Relaxed crystal structures

Mn4FeSn3 (P-31m), relaxed in r2SCAN:
{"group": "P-31m", "cell": {"a": 7.862, "c": 5.198}, "sites": [["Mn", "2c", "1/3", "2/3", 0], ["Mn", "6k", 0.2181, 0, 0.2539], ["Fe", "2d", "1/3", "2/3", 0.5], ["Sn", "6k", 0.3964, 0, 0.7453]]}

Mn4RuGe3 (P-31m), relaxed in r2SCAN:
{"group": "P-31m", "cell": {"a": 7.266, "c": 5.071}, "sites": [["Mn", "2c", "1/3", "2/3", 0], ["Mn", "6k", 0.2385, 0, 0.2495], ["Ru", "2d", "1/3", "2/3", 0.5], ["Ge", "6k", 0.393, 0, 0.7466]]}

Mn4RuSi3 (P-31m), relaxed in r2SCAN:
{"group": "P-31m", "cell": {"a": 7.043, "c": 4.942}, "sites": [["Mn", "2c", "1/3", "2/3", 0], ["Mn", "6k", 0.2396, 0, 0.247], ["Ru", "2d", "1/3", "2/3", 0.5], ["Si", "6k", 0.398, 0, 0.7471]]}

Tc4FeGe3 (P-31m), relaxed in r2SCAN:
{"group": "P-31m", "cell": {"a": 7.175, "c": 4.986}, "sites": [["Tc", "2c", "1/3", "2/3", 0], ["Tc", "6k", 0.2306, 0, 0.2574], ["Fe", "2d", "1/3", "2/3", 0.5], ["Ge", "6k", 0.3978, 0, 0.7449]]}

TcMn4Ge3 (P-31m), relaxed in r2SCAN:
{"group": "P-31m", "cell": {"a": 7.27, "c": 5.115}, "sites": [["Mn", "2c", "1/3", "2/3", 0], ["Mn", "6k", 0.2395, 0, 0.2537], ["Tc", "2d", "1/3", "2/3", 0.5], ["Ge", "6k", 0.394, 0, 0.7462]]}
